Relaxed structures: Na0.5Ag0.5TaO3/La0.5Bi0.5Ga0.75Sc0.25O3 on AgNbO3(001)

Each layer is strained to the substrate's lattice, and an alloy is one ordered cell. In a superlattice, the layers' middles were held while the interfaces relaxed.

Bulk Na0.5Ag0.5TaO3, strained in its (001) plane, started from a⁻a⁻c⁺ tilts (Na0.5Ag0.5TaO3), relaxed in r2SCAN:
{"group": "P2_1/m", "cell": {"a": 5.555, "b": 7.819, "c": 5.555, "beta": 90.0}, "sites": [["Ag", "2e", 0.0051, 0.75, 0.4942], ["Na", "2e", 0.4971, 0.25, 0.0035], ["O", "2e", 0.0381, 0.75, 0.0449], ["O", "2e", 0.4532, 0.75, 0.4646], ["O", "4f", 0.2233, 0.0411, 0.2767], ["O", "4f", 0.2855, 0.0012, 0.7854], ["Ta", "2a", 0, 0, 0], ["Ta", "2d", 0.5, 0, 0.5]]}

Bulk Na0.5Ag0.5TaO3, strained in its (001) plane, started from a⁻a⁻c⁻ tilts (Na0.5Ag0.5TaO3), relaxed in r2SCAN:
{"group": "P2/c", "cell": {"a": 5.555, "b": 5.555, "c": 7.799, "beta": 90.53}, "sites": [["Ag", "2f", 0.5, 0.002, 0.25], ["Na", "2e", 0, 0.4979, 0.25], ["O", "2e", 0, 0.0649, 0.75], ["O", "2f", 0.5, 0.4346, 0.75], ["O", "4g", 0.2244, 0.2757, 0.4684], ["O", "4g", 0.2689, 0.2317, 0.0342], ["Ta", "2a", 0, 0, 0], ["Ta", "2b", 0.5, 0.5, 0]]}

A superlattice of the two layers (6 Ag, 6 Bi, 8 Ga, 5 La, 7 Na, 72 O, 3 Sc and 13 Ta atoms), relaxed in r2SCAN:
120
Lattice="5.555 0 0 0 5.555 0 -0.0352 -0.1367 47.0435" pbc="T T T"
O 4.069 1.301 0.356
O 4.279 4.037 0.419
O 0.4 0.178 1.946
O 2.353 2.787 1.915
La 2.807 5.406 1.929
Bi 5.493 2.438 1.982
O 3.989 1.123 3.619
O 4.435 3.957 3.63
Sc 2.764 2.779 3.941
Ga -0.002 5.522 3.933
O 1.616 4.462 4.2
O 1.104 1.573 4.286
La 2.709 0.156 5.925
O 5.121 5.346 5.934
O 3.238 2.671 5.979
Bi 5.535 3.002 5.953
O 1.144 1.564 7.521
O 1.593 4.336 7.559
Ga 2.765 2.728 7.866
Ga 5.542 5.505 7.866
O 3.936 1.119 8.173
O 4.386 3.892 8.211
O 0.408 0.119 9.801
Bi 5.534 2.455 9.786
O 2.292 2.777 9.76
La 2.819 5.306 9.813
O 4.43 3.89 11.446
O 3.927 1.017 11.525
Sc 2.758 2.703 11.799
Ga 5.536 5.48 11.799
O 1.59 4.389 12.073
O 1.087 1.516 12.151
La 2.698 0.1 13.785
O 3.225 2.629 13.838
Bi 5.538 2.951 13.812
O 5.109 5.287 13.797
O 1.113 1.525 15.417
O 1.563 4.28 15.405
Ga 2.77 2.688 15.734
Ga 5.514 5.435 15.719
O 3.903 1.057 16.025
O 4.344 3.865 16.056
O 0.4 0.06 17.646
Bi 0.028 2.343 17.62
O 2.305 2.76 17.628
La 2.809 5.251 17.682
O 3.939 1.007 19.286
O 4.453 3.828 19.429
Ga 5.513 -0.052 19.675
Sc 2.763 2.622 19.689
O 0.993 1.56 19.825
O 1.481 4.298 20.018
Bi 0.034 3.051 21.297
Na 2.715 0.047 21.623
O 3.143 2.572 21.706
O 5.115 5.321 21.67
O 1.219 1.396 23.279
O 1.486 4.173 23.339
Ta 5.504 -0.001 23.6
Ta 2.773 2.728 23.61
O 3.945 1.085 23.851
O 4.276 3.9 23.893
O 0.32 -0.001 25.549
Ag -0.012 2.636 25.568
O 2.396 2.597 25.561
Na 2.763 5.426 25.615
O 4.28 3.924 27.181
O 3.979 1.107 27.392
Ta 2.754 2.673 27.506
Ta -0.008 5.434 27.501
O 1.571 4.252 27.626
O 1.232 1.415 27.817
O 5.276 5.206 29.449
Ag 5.508 2.689 29.458
O 3.039 2.807 29.457
Na 2.745 5.461 29.471
O 1.205 1.4 31.084
O 3.934 1.055 31.414
Ta 2.742 2.641 31.405
O 1.551 4.226 31.396
Ta 5.52 5.418 31.405
O 4.279 3.881 31.727
O 0.177 0.113 33.36
O 2.482 2.444 33.36
Ag -0.007 2.609 33.36
Na 2.759 5.399 33.36
O 4.279 3.881 34.993
O 3.934 1.055 35.306
Ta 2.742 2.641 35.315
O 1.551 4.226 35.324
Ta 5.52 5.418 35.315
O 1.205 1.4 35.636
Ag 5.491 2.673 37.27
O 3.002 2.837 37.27
O 5.308 5.169 37.27
Na 2.726 5.438 37.27
O 1.207 1.392 38.9
Ta 2.736 2.629 39.193
O 1.554 4.22 39.177
O 3.938 1.059 39.267
Ta -0.029 5.398 39.26
O 4.27 3.874 39.549
O 0.225 0.041 41.189
O 2.413 2.481 41.16
Ag 5.504 2.559 41.178
Na 2.739 5.365 41.157
O 4.245 3.855 42.813
O 3.914 1.026 42.989
Ta 2.72 2.615 43.059
Ta 5.477 5.401 43.209
O 1.514 4.161 43.258
O 1.207 1.353 43.461
Na 2.691 -0.095 45.004
O 3.127 2.645 45.052
Ag -0.017 2.671 45.117
O 5.169 5.249 45.097
O 1.243 1.387 46.808
Ta 2.698 2.643 46.905
O 1.587 4.23 46.87
Ga -0.03 5.346 46.977
